Relaxed structures: P63/mcm Zr5Al3C(10-11) on P6/mmm YB2(10-11)

2 cells of Zr5Al3C(10-11) on 9 of YB2(10-11), with [2-1-1-3] along [1-543]; the film is strained by −1.1% and −4.8% in the plane and +2.0% along its normal. The learned potential PET-MAD placed the film on the substrate, for up to three pairs of terminations. DFT then relaxed up to 6 Å on each side of the interface, with the rest of the substrate held and the rest of the film rigid, and the same atoms of each slab alone.

The interface (36 Al, 108 B, 12 C, 54 Y and 60 Zr atoms), relaxed in r2SCAN+rVV10:
270
Lattice="-8.2395 4.8007 0 -4.9437 -14.402 0 0 0 40.32" pbc="T T F"
Y -6.591 -13.364 7.085
B -8.237 -11.234 7.125
B -4.941 -11.234 7.125
Y -11.535 -8.563 7.085
Y -8.239 -8.563 7.085
Y -4.943 -8.563 7.085
B -9.885 -6.433 7.125
B -6.589 -6.433 7.125
B -3.293 -6.433 7.125
Y -9.887 -3.763 7.085
Y -6.591 -3.763 7.085
Y -3.295 -3.763 7.085
B -8.237 -1.632 7.125
B -4.941 -1.632 7.125
B -1.645 -1.632 7.125
Y -8.239 1.038 7.085
Y -4.943 1.038 7.085
B -6.589 3.168 7.125
B -9.886 -10.684 7.59
B -6.59 -10.684 7.59
B -11.534 -5.883 7.59
B -8.238 -5.883 7.59
B -4.942 -5.883 7.59
B -9.886 -1.083 7.59
B -6.59 -1.083 7.59
B -3.295 -1.083 7.59
B -8.238 3.718 7.59
B -4.944 -14.247 9.132
B -9.887 -9.447 9.132
B -6.591 -9.447 9.132
B -3.296 -9.447 9.132
B -8.239 -4.646 9.132
B -4.944 -4.646 9.132
B -1.648 -4.646 9.132
B -6.591 0.155 9.132
B -3.296 0.155 9.132
Y -8.24 -11.607 9.57
Y -4.944 -11.607 9.57
Y -9.888 -6.807 9.57
Y -6.592 -6.807 9.57
Y -3.296 -6.807 9.57
Y -8.24 -2.006 9.57
Y -4.944 -2.006 9.57
Y -1.648 -2.006 9.57
Y -6.592 2.795 9.57
B -11.536 -8.908 9.857
B -8.241 -8.908 9.857
B -4.945 -8.908 9.857
B -9.888 -4.107 9.857
B -6.593 -4.107 9.857
B -3.297 -4.107 9.857
B -8.241 0.694 9.857
B -4.945 0.694 9.857
B -1.649 0.694 9.857
B -6.59 -12.582 11.438
B -11.534 -7.781 11.438
B -8.238 -7.781 11.438
B -4.942 -7.781 11.438
B -9.886 -2.981 11.438
B -6.59 -2.981 11.438
B -3.294 -2.981 11.438
B -8.238 1.82 11.438
B -4.942 1.82 11.438
Y -9.887 -9.892 11.81
Y -6.592 -9.892 11.81
Y -11.535 -5.091 11.81
Y -8.239 -5.091 11.81
Y -4.944 -5.091 11.81
Y -9.887 -0.29 11.81
Y -6.592 -0.29 11.81
Y -3.296 -0.29 11.81
Y -8.239 4.51 11.81
B -8.239 -12.009 12.193
B -4.944 -12.009 12.193
B -9.887 -7.208 12.193
B -6.592 -7.208 12.193
B -3.296 -7.208 12.193
B -8.239 -2.408 12.193
B -4.944 -2.408 12.193
B -1.648 -2.408 12.193
B -6.592 2.393 12.193
B -8.239 -10.878 13.723
B -4.944 -10.878 13.723
B -9.887 -6.077 13.723
B -6.592 -6.077 13.723
B -3.296 -6.077 13.723
B -8.239 -1.277 13.723
B -4.944 -1.276 13.723
B -1.648 -1.277 13.723
B -6.592 3.524 13.723
Y -6.592 -12.995 14.105
Y -11.535 -8.195 14.105
Y -8.239 -8.195 14.105
Y -4.944 -8.195 14.105
Y -9.887 -3.394 14.105
Y -6.592 -3.394 14.105
Y -3.296 -3.394 14.105
Y -8.239 1.407 14.105
Y -4.944 1.407 14.105
B -9.904 -10.314 14.496
B -6.597 -10.317 14.492
B -11.533 -5.522 14.479
B -8.226 -5.522 14.483
B -4.924 -5.525 14.469
B -9.877 -0.71 14.468
B -6.589 -0.71 14.473
B -3.287 -0.702 14.484
B -8.236 4.084 14.488
B -4.945 -13.98 16.035
B -6.604 -9.186 16.038
B -3.292 -9.208 15.968
B -8.204 -4.409 15.984
B -4.918 -4.413 15.966
B -1.627 -4.402 15.988
B -6.592 0.419 16.008
B -3.302 0.444 16.04
B -9.912 -9.175 16.062
Y -8.213 -1.699 16.343
Y -4.917 -1.665 16.335
Y -8.277 -11.272 16.379
Y -4.977 -11.295 16.406
Y -9.877 -6.496 16.416
Y -6.568 -6.511 16.42
Y -3.265 -6.521 16.393
Y -1.639 -1.673 16.388
Y -6.614 3.1 16.452
B -6.524 -3.871 16.705
B -3.257 -3.844 16.718
B -11.555 -8.637 16.808
B -8.261 -8.635 16.828
B -4.949 -8.63 16.77
B -9.819 -3.839 16.751
B -8.253 0.946 16.767
B -4.96 0.963 16.803
B -1.711 0.98 16.812
B -6.489 -2.798 18.131
B -3.271 -2.712 18.133
B -9.816 -2.776 18.235
B -6.695 -12.303 18.31
B -11.574 -7.519 18.304
B -4.884 -7.494 18.307
B -8.292 2.074 18.338
B -4.982 2.052 18.332
B -8.241 -7.517 18.385
Y -3.326 -9.58 18.529
Y -8.155 -4.801 18.71
Y -4.794 -4.844 18.677
Y -9.874 -0.011 18.659
Y -6.622 0 18.651
Y -0.103 0.043 18.707
Y -6.606 -9.521 18.752
B -8.017 -2.285 18.828
B -4.825 -2.263 18.793
B -8.349 -11.817 18.864
Y -9.875 -9.651 18.859
B -1.72 -2.221 18.926
B -5.023 -11.73 19.049
B -3.166 -7.076 18.995
B -6.548 -6.941 19.008
B -9.917 -6.998 19.068
Y -3.372 -0.036 19.068
B -6.699 2.583 19.132
Zr -6.26 -2.773 20.577
Al -3.331 -2.747 20.574
Zr -9.411 -2.359 20.726
Zr -7.038 -11.973 20.84
Zr -11.64 -7.704 20.767
Al -10.155 -5.334 20.822
Al -6.248 -5.796 20.865
Zr -8.671 1.82 20.875
Zr -8.333 -7.574 20.995
Al -6.869 3.892 20.967
Al -4.826 -10.193 21.107
Al -7.043 -0.368 21.475
Zr -5.25 1.737 21.498
Zr -4 -7.553 21.563
C -3.291 0.74 21.632
Al -9.065 -10.132 22.026
C -10.278 -3.773 22.14
Al -2.288 -4.968 22.168
Zr -1.386 -0.301 22.216
Zr -8.175 -4.753 22.52
Zr -4.879 -4.159 22.689
Zr -4.423 -0.865 22.988
Al -5.327 -12.074 23.123
Zr -11.384 -8.903 23.176
Zr -6.58 -9.513 23.263
Zr -11.153 -5.603 23.345
Al -6.97 -2.354 23.348
Al -6.158 -6.715 23.43
Al -7.585 2.846 23.494
Zr -8.252 0.147 23.731
Zr -7.926 -12.557 24.013
Zr -9.724 -2.805 24.209
C -2.53 -0.382 24.18
C -9.195 -5.084 24.4
Zr -8.749 -7.373 24.49
Zr -2.118 -2.604 24.465
Al -5.691 1.158 24.62
Al -4.258 -8.318 24.69
Zr -3.802 -5.498 24.843
Zr -10.308 -10.418 24.957
Al -4.789 -2.92 25.338
Zr -0.582 0.045 25.415
Zr -7.156 -4.739 25.497
Al -11.309 -7.806 25.632
Zr -5.187 -10.817 25.727
Al -7.785 -9.983 25.944
Zr -6.845 -1.108 25.897
Al -9.543 -0.397 26.086
Zr -10.214 -5.301 26.379
Zr -3.623 -0.5 26.379
C -8.274 -6.476 26.538
C -1.682 -1.675 26.538
Zr -6.336 -7.654 26.697
Zr -7.984 1.948 26.697
Al -7.019 -12.605 27.144
Al -8.667 -3.004 27.144
Zr -3.069 -7.005 27.269
Zr -4.717 2.597 27.269
Al -11.724 -10.036 27.705
Zr -9.315 -8.226 27.661
Al -5.132 -5.236 27.705
Zr -2.724 -3.425 27.661
Zr -4.409 -12.238 28.039
Zr -6.057 -2.637 28.039
Al -4.258 -9.428 28.209
Al -5.905 0.173 28.209
Zr -7.767 -5.588 28.661
Zr -1.176 -0.787 28.661
C -7.337 -7.846 28.785
C -8.985 1.755 28.785
Zr -6.915 -10.109 28.898
Zr -8.563 -0.508 28.898
Al -10.403 -6.26 29.42
Al -3.812 -1.46 29.42
Zr -10.254 -3.467 29.538
Zr -3.662 1.333 29.538
Al -9.573 -10.485 29.881
Zr -5.376 -7.462 29.921
Al -2.982 -5.684 29.881
Zr -7.024 2.14 29.921
Al -6 -12.771 30.447
Zr -11.597 -8.679 30.384
Zr -5.005 -3.878 30.384
Al -7.648 -3.169 30.447
Zr -8.378 -8.028 30.828
Zr -1.786 -3.228 30.828
C -6.435 -9.254 30.991
C -8.083 0.348 30.991
Zr -4.44 -10.41 31.183
Zr -6.088 -0.809 31.183
Al -6.7 -5.756 31.798
Al -8.348 3.845 31.798
Zr -9.365 -4.992 31.868
Zr -2.773 -0.192 31.868
Zr -7.517 -11.008 32.003
Zr -9.165 -1.407 32.003
Al -3.325 -7.961 32.113
Al -4.973 1.641 32.113
Zr -10.579 -10.132 32.601
Zr -3.987 -5.331 32.601
Al -10.602 -7.34 32.731
Al -4.011 -2.539 32.731
Zr -6.002 -8.562 33.011
Zr -7.65 1.039 33.011
C -5.684 -10.713 33.21
C -7.332 -1.111 33.21
Zr -5.065 -12.709 33.254
Zr -6.713 -3.107 33.254

The strained slab of P63/mcm Zr5Al3C(10-11) alone (36 Al, 12 C and 60 Zr atoms), relaxed in r2SCAN+rVV10:
108
Lattice="-8.2395 4.8007 0 -4.9437 -14.402 0 0 0 25.92" pbc="T T F"
Al -11.812 -10.279 6.557
Al -10.603 -5.108 6.584
Al -5.204 -9.55 6.683
Zr -5.973 -3.206 6.728
Zr -4.35 -12.21 6.766
Zr -8.936 -2.23 7.133
Al -6.577 -0.489 7.07
Zr -8.484 1.795 7.191
Zr -7.423 -11.683 7.256
Zr -9.533 -7.875 7.297
Al -6.623 -7.291 7.381
Al -3.071 -2.65 7.534
C -3.501 0.992 8.037
C -10.118 -3.829 8.078
Zr -3.762 -7.528 8.174
Zr -5.463 2.041 8.163
Zr -8.16 -5.068 8.401
Al -2.28 -5.075 8.4
Zr -1.563 -0.165 8.361
Al -8.934 -10.082 9.015
Zr -4.946 -4.285 9.005
Zr -11.548 -8.999 9.056
Al -7.016 -2.51 9.235
Zr -4.497 -0.813 9.236
Zr -11.155 -5.691 9.333
Al -5.431 -12.103 9.362
Zr -6.282 -9.473 9.407
Zr -8.012 0.087 9.55
Al -7.722 2.849 9.771
Al -6.034 -6.764 9.928
Zr -9.599 -2.927 10.3
Zr -7.97 -12.547 10.351
C -9.186 -5.172 10.394
C -2.57 -0.386 10.369
Zr -8.738 -7.443 10.552
Zr -2.12 -2.64 10.554
Al -4.044 -8.445 10.953
Zr -3.723 -5.593 11.027
Al -5.69 1.102 10.97
Zr -10.517 -10.474 11.304
Al -11.317 -7.806 11.615
Zr -7.193 -4.786 11.566
Al -4.705 -3.036 11.581
Zr -0.594 0.004 11.57
Zr -5.188 -10.868 11.916
Al -7.819 -9.985 11.92
Zr -6.833 -1.33 11.898
Al -9.431 -0.414 12.083
Zr -10.181 -5.372 12.503
Zr -3.59 -0.571 12.503
C -8.241 -6.547 12.661
C -1.65 -1.746 12.661
Zr -6.304 -7.725 12.821
Zr -7.952 1.877 12.821
Al -6.987 -12.676 13.268
Al -8.635 -3.075 13.268
Zr -3.036 -7.076 13.393
Zr -4.684 2.526 13.393
Al -11.691 -10.107 13.829
Zr -9.283 -8.297 13.784
Al -5.1 -5.306 13.829
Zr -2.691 -3.496 13.784
Zr -4.376 -12.309 14.162
Zr -6.024 -2.707 14.162
Al -4.225 -9.499 14.332
Al -5.873 0.102 14.332
Zr -7.735 -5.659 14.785
Zr -1.143 -0.858 14.785
C -7.305 -7.917 14.908
C -8.953 1.684 14.908
Zr -6.883 -10.18 15.022
Zr -8.531 -0.579 15.022
Al -10.371 -6.331 15.543
Al -3.779 -1.531 15.543
Zr -10.221 -3.538 15.661
Zr -3.63 1.262 15.661
Al -9.54 -10.556 16.005
Zr -5.344 -7.533 16.044
Al -2.949 -5.755 16.005
Zr -6.992 2.069 16.044
Zr -11.564 -8.75 16.507
Zr -4.973 -3.949 16.507
Al -5.967 -12.842 16.57
Al -7.615 -3.24 16.57
Zr -8.345 -8.099 16.952
Zr -1.754 -3.299 16.952
C -6.402 -9.325 17.114
C -8.05 0.277 17.114
Zr -4.407 -10.481 17.307
Zr -6.055 -0.879 17.307
Al -6.667 -5.827 17.922
Al -8.315 3.774 17.922
Zr -9.332 -5.063 17.991
Zr -2.741 -0.263 17.991
Zr -7.485 -11.079 18.126
Zr -9.133 -1.478 18.126
Al -3.292 -8.032 18.236
Al -4.94 1.57 18.236
Zr -10.546 -10.202 18.724
Zr -3.955 -5.402 18.724
Al -10.57 -7.411 18.855
Al -3.978 -2.61 18.855
Zr -5.97 -8.633 19.135
Zr -7.617 0.968 19.135
C -5.652 -10.784 19.333
C -7.3 -1.182 19.333
Zr -5.032 -12.78 19.377
Zr -6.68 -3.178 19.377

The interface (36 Al, 108 B, 12 C, 54 Y and 60 Zr atoms), relaxed in r2SCAN+rVV10:
270
Lattice="-8.2395 4.8007 0 -4.9437 -14.402 0 0 0 40.32" pbc="T T F"
Y -6.591 -13.364 6.934
Y -11.535 -8.563 6.934
Y -8.239 -8.563 6.934
Y -4.943 -8.563 6.934
Y -9.887 -3.763 6.934
Y -6.591 -3.763 6.934
Y -3.295 -3.763 6.934
Y -8.239 1.038 6.934
Y -4.943 1.038 6.934
B -8.237 -11.234 6.975
B -4.941 -11.234 6.975
B -9.885 -6.433 6.975
B -6.589 -6.433 6.975
B -3.293 -6.433 6.975
B -8.237 -1.632 6.975
B -4.941 -1.632 6.975
B -1.645 -1.632 6.975
B -6.589 3.168 6.975
B -9.886 -10.684 7.44
B -6.59 -10.684 7.44
B -11.534 -5.883 7.44
B -8.238 -5.883 7.44
B -4.942 -5.883 7.44
B -9.886 -1.083 7.44
B -6.59 -1.083 7.44
B -3.295 -1.083 7.44
B -8.238 3.718 7.44
B -4.944 -14.247 8.982
B -9.887 -9.447 8.982
B -6.591 -9.447 8.982
B -3.296 -9.447 8.982
B -8.239 -4.646 8.982
B -4.944 -4.646 8.982
B -1.648 -4.646 8.982
B -6.591 0.155 8.982
B -3.296 0.155 8.982
Y -8.24 -11.607 9.419
Y -4.944 -11.607 9.419
Y -9.888 -6.807 9.419
Y -6.592 -6.807 9.419
Y -3.296 -6.807 9.419
Y -8.24 -2.006 9.419
Y -4.944 -2.006 9.419
Y -1.648 -2.006 9.419
Y -6.592 2.795 9.419
B -11.536 -8.908 9.707
B -8.241 -8.908 9.707
B -4.945 -8.908 9.707
B -9.888 -4.107 9.707
B -6.593 -4.107 9.707
B -3.297 -4.107 9.707
B -8.241 0.694 9.707
B -4.945 0.694 9.707
B -1.649 0.694 9.707
B -6.59 -12.582 11.287
B -11.534 -7.781 11.287
B -8.238 -7.781 11.287
B -4.942 -7.781 11.287
B -9.886 -2.981 11.287
B -6.59 -2.981 11.287
B -3.294 -2.981 11.287
B -8.238 1.82 11.287
B -4.942 1.82 11.287
Y -9.887 -9.892 11.66
Y -6.592 -9.892 11.66
Y -11.535 -5.091 11.66
Y -8.239 -5.091 11.66
Y -4.944 -5.091 11.66
Y -9.887 -0.29 11.66
Y -6.592 -0.29 11.66
Y -3.296 -0.29 11.66
Y -8.239 4.51 11.66
B -8.239 -12.009 12.043
B -4.944 -12.009 12.043
B -9.887 -7.208 12.043
B -6.592 -7.208 12.043
B -3.296 -7.208 12.043
B -8.239 -2.408 12.043
B -4.944 -2.408 12.043
B -1.648 -2.408 12.043
B -6.592 2.393 12.043
B -8.239 -10.878 13.573
B -4.944 -10.878 13.573
B -9.887 -6.077 13.573
B -6.592 -6.077 13.573
B -3.296 -6.077 13.573
B -8.239 -1.277 13.573
B -4.944 -1.276 13.573
B -1.648 -1.277 13.573
B -6.592 3.524 13.573
Y -6.592 -12.995 13.955
Y -11.535 -8.195 13.955
Y -8.239 -8.195 13.955
Y -4.944 -8.195 13.955
Y -9.887 -3.394 13.955
Y -6.592 -3.394 13.955
Y -3.296 -3.394 13.955
Y -8.239 1.407 13.955
Y -4.944 1.407 13.955
B -9.883 -10.314 14.321
B -6.581 -10.32 14.323
B -11.539 -5.514 14.332
B -8.233 -5.505 14.323
B -4.943 -5.5 14.326
B -9.877 -0.712 14.329
B -6.588 -0.719 14.335
B -3.287 -0.721 14.343
B -8.244 4.081 14.334
B -9.884 -9.186 15.805
B -6.583 -9.203 15.848
B -4.945 -13.992 15.879
B -3.295 -9.187 15.867
B -8.233 -4.376 15.877
B -4.946 -4.37 15.892
B -1.642 -4.369 15.865
B -6.591 0.407 15.869
B -3.288 0.403 15.877
Y -8.224 -11.294 16.213
Y -9.885 -6.473 16.177
Y -6.584 -6.473 16.233
Y -3.291 -6.463 16.183
Y -8.255 -1.684 16.246
Y -6.584 3.116 16.21
Y -4.933 -11.291 16.257
Y -4.951 -1.687 16.267
Y -1.644 -1.68 16.282
B -6.571 -13.443 16.642
B -11.547 -8.637 16.604
B -8.209 -8.621 16.574
B -4.947 -8.645 16.607
B -9.893 -3.852 16.636
B -6.62 -3.845 16.643
B -4.917 0.947 16.631
B -8.245 0.977 16.615
B -3.308 -3.831 16.665
B -8.231 -7.494 18.016
B -4.945 -7.494 18.026
B -6.603 -12.327 18.056
B -11.505 -7.5 18.079
B -6.636 -2.769 18.12
B -3.332 -2.719 18.128
B -8.196 2.116 18.054
B -4.927 2.059 18.088
B -9.907 -2.692 18.162
Y -9.834 -9.588 18.429
Y -6.586 -9.586 18.579
B -9.841 -6.984 18.597
B -3.333 -7.026 18.563
Y -11.53 -4.796 18.623
Y -1.638 -4.741 18.617
Y -6.593 -0.025 18.563
B -8.237 -11.804 18.738
Y -13.068 -9.575 18.669
B -6.628 -6.981 18.733
Y -8.32 -4.836 18.702
Y -3.276 0.017 18.722
B -6.554 2.575 18.705
Y -4.929 -4.934 18.822
B -5.018 -2.258 18.807
B -8.278 -2.172 18.776
B -4.843 -11.681 18.899
B -1.569 -2.088 18.904
Al -6.636 -12.267 20.269
Al -7.986 2.103 20.371
Al -6.572 -2.958 20.491
Zr -10.917 -7.512 20.582
C -3.097 -4.865 20.56
Zr -3.47 -2.704 20.627
C -10.259 -9.542 20.729
Al -5.562 -7.53 20.698
Zr -2.477 -7.193 20.74
Zr -4.9 2.487 20.655
Zr -4.94 -10.217 21.41
Zr -6.577 -0.246 21.533
Zr -8.088 -9.499 21.684
Zr -7.542 -5.609 21.745
Zr -1.164 -0.57 21.713
Zr -9.584 0.142 21.934
Al -10.355 -5.067 22.012
Al -3.84 -0.152 22.049
Zr -4.408 -5.212 22.521
Zr -11.129 -9.981 22.731
C -9.166 -11.142 22.765
C -2.465 -6.356 22.848
Zr -8.731 -2.775 23.039
Zr -7.22 -12.302 23.086
Al -9.503 -7.517 23.199
Zr -5.606 -2.191 23.314
Zr -12.222 -6.875 23.502
Al -2.88 -2.808 23.471
Zr -8.393 2.286 23.842
Zr -3.55 -8.124 23.86
Zr -5.227 1.496 23.933
Zr -6.873 -7.349 23.991
Al -6.008 -9.94 24.053
Al -7.565 -0.378 24.139
Al -5.135 -14.149 24.416
Al -6.731 -4.577 24.362
Zr -8.655 -10.196 24.896
Zr -2.023 -5.455 24.945
C -9.847 -2.941 25.015
C -3.289 1.909 25.059
Zr -9.387 -5.176 25.167
Zr -2.818 -0.362 25.169
Al -4.708 -6.127 25.509
Al -6.386 3.491 25.563
Zr -11.097 -8.097 25.703
Zr -4.579 -3.295 25.783
Zr -6.218 -12.106 26.144
Al -3.807 -10.3 26.097
Zr -7.866 -2.505 26.144
Al -5.455 -0.699 26.097
Zr -5.874 -8.533 26.536
Zr -7.522 1.068 26.536
Al -8.513 -7.734 26.66
Al -1.922 -2.933 26.66
Zr -10.843 -3.086 27.104
Zr -4.252 1.715 27.104
C -8.903 -4.261 27.262
C -2.312 0.54 27.262
Zr -6.965 -5.438 27.422
Zr -0.374 -0.638 27.422
Al -7.649 -10.39 27.869
Al -9.296 -0.789 27.869
Zr -10.29 -9.59 27.994
Zr -3.698 -4.789 27.994
Zr -9.957 -6.011 28.373
Zr -3.366 -1.21 28.373
Al -12.357 -7.84 28.476
Al -5.765 -3.039 28.476
Zr -5.038 -10.037 28.81
Zr -6.686 -0.436 28.81
Al -4.907 -7.21 28.914
Al -6.555 2.391 28.914
Zr -6.763 -12.988 29.376
Zr -8.411 -3.387 29.376
C -7.989 -5.674 29.521
C -1.397 -0.874 29.521
Zr -7.559 -7.916 29.59
Zr -9.207 1.686 29.59
Zr -9.228 -10.879 30.226
Zr -2.636 -6.079 30.226
Al -11.027 -4.067 30.176
Al -4.435 0.734 30.176
Al -10.186 -8.291 30.649
Al -3.594 -3.491 30.649
Zr -6.038 -5.259 30.656
Zr -7.686 4.343 30.656
Zr -3.977 -11.243 31.123
Zr -5.625 -1.642 31.123
Al -6.654 -10.525 31.2
Al -8.302 -0.923 31.2
Zr -8.96 -5.832 31.597
Zr -2.368 -1.031 31.597
Zr -5.087 -8.082 31.778
C -7.049 -7.093 31.83
Zr -6.735 1.519 31.778
C -8.697 2.509 31.83
Al -5.801 -13.01 32.281
Al -7.448 -3.408 32.281
Zr -10.118 -2.752 32.603
Zr -3.526 2.049 32.603
Al -10.492 -10.405 32.701
Zr -8.166 -8.686 32.725
Al -3.9 -5.605 32.701
Zr -1.575 -3.885 32.725
Zr -11.255 -7.847 33.247
Zr -4.663 -3.046 33.247
Al -11.45 -5 33.39
Al -4.858 -0.199 33.39

The strained slab of P63/mcm Zr5Al3C(10-11) alone (36 Al, 12 C and 60 Zr atoms), relaxed in r2SCAN+rVV10:
108
Lattice="-8.2395 4.8007 0 -4.9437 -14.402 0 0 0 25.92" pbc="T T F"
C -9.839 -9.647 6.564
Zr -10.43 -7.633 6.556
C -3.246 -4.848 6.564
Zr -3.839 -2.835 6.557
Zr -2.925 -6.984 6.768
Zr -4.572 2.619 6.77
Al -4.842 -13.068 7.136
Zr -4.94 -10.246 7.115
Al -6.491 -3.466 7.135
Zr -6.586 -0.644 7.113
Al -5.588 -7.617 7.678
Al -7.237 1.984 7.678
Zr -7.984 -9.353 7.784
Zr -9.632 0.247 7.784
Zr -7.829 -5.822 7.901
Zr -1.237 -1.021 7.9
Al -10.489 -4.993 7.986
Al -3.897 -0.193 7.988
Zr -11.074 -9.958 8.604
Zr -4.483 -5.158 8.603
C -9.047 -11.111 8.761
C -2.455 -6.312 8.76
Zr -7.109 -12.308 8.979
Zr -8.757 -2.708 8.979
Al -9.493 -7.652 9.348
Al -2.902 -2.851 9.348
Zr -12.111 -6.843 9.442
Zr -5.521 -2.045 9.442
Al -5.926 -9.858 9.873
Zr -3.528 -8.08 9.882
Al -7.574 -0.256 9.873
Zr -5.176 1.522 9.882
Zr -6.915 -7.279 10.275
Zr -8.563 2.322 10.275
Al -5.109 -14.087 10.354
Al -6.757 -4.487 10.355
Zr -8.583 -10.22 10.882
Zr -1.992 -5.419 10.881
C -8.17 -12.49 10.994
C -9.818 -2.888 10.994
Zr -9.389 -5.148 11.132
Zr -2.798 -0.347 11.132
Al -4.653 -6.094 11.541
Al -6.301 3.507 11.541
Zr -11.121 -8.1 11.775
Zr -4.529 -3.3 11.776
Zr -6.201 -12.089 12.133
Al -3.791 -10.283 12.086
Zr -7.849 -2.487 12.133
Al -5.438 -0.682 12.086
Zr -5.857 -8.516 12.525
Zr -7.505 1.086 12.525
Al -8.496 -7.716 12.649
Al -1.905 -2.916 12.649
Zr -10.827 -3.068 13.093
Zr -4.235 1.732 13.093
C -8.886 -4.243 13.251
C -2.295 0.557 13.251
Zr -6.949 -5.421 13.41
Zr -0.357 -0.62 13.41
Al -7.632 -10.373 13.858
Al -9.28 -0.771 13.858
Zr -10.273 -9.573 13.982
Zr -3.681 -4.772 13.982
Zr -9.94 -5.993 14.361
Zr -3.349 -1.193 14.361
Al -12.34 -7.822 14.465
Al -5.748 -3.022 14.465
Zr -5.021 -10.02 14.799
Zr -6.669 -0.419 14.799
Al -4.89 -7.193 14.903
Al -6.538 2.409 14.903
Zr -6.747 -12.971 15.365
Zr -8.395 -3.37 15.365
C -7.972 -5.657 15.51
C -1.38 -0.856 15.51
Zr -7.543 -7.898 15.579
Zr -9.191 1.703 15.579
Zr -9.211 -10.862 16.214
Zr -2.619 -6.061 16.214
Al -11.01 -4.05 16.165
Al -4.418 0.751 16.165
Al -10.169 -8.274 16.637
Zr -6.021 -5.241 16.645
Al -3.578 -3.473 16.637
Zr -7.669 4.36 16.645
Zr -3.96 -11.226 17.112
Zr -5.608 -1.625 17.112
Al -6.637 -10.507 17.189
Al -8.285 -0.906 17.189
Zr -8.943 -5.814 17.586
Zr -2.351 -1.014 17.586
Zr -5.071 -8.065 17.767
C -7.032 -7.075 17.819
Zr -6.718 1.537 17.767
C -8.68 2.526 17.819
Al -5.784 -12.992 18.269
Al -7.432 -3.391 18.269
Zr -8.453 -12.336 18.592
Zr -10.101 -2.734 18.592
Al -10.475 -10.388 18.69
Zr -8.149 -8.668 18.714
Al -3.883 -5.587 18.69
Zr -1.558 -3.868 18.714
Zr -11.238 -7.83 19.235
Zr -4.647 -3.029 19.235
Al -11.433 -4.983 19.378
Al -4.841 -0.182 19.378
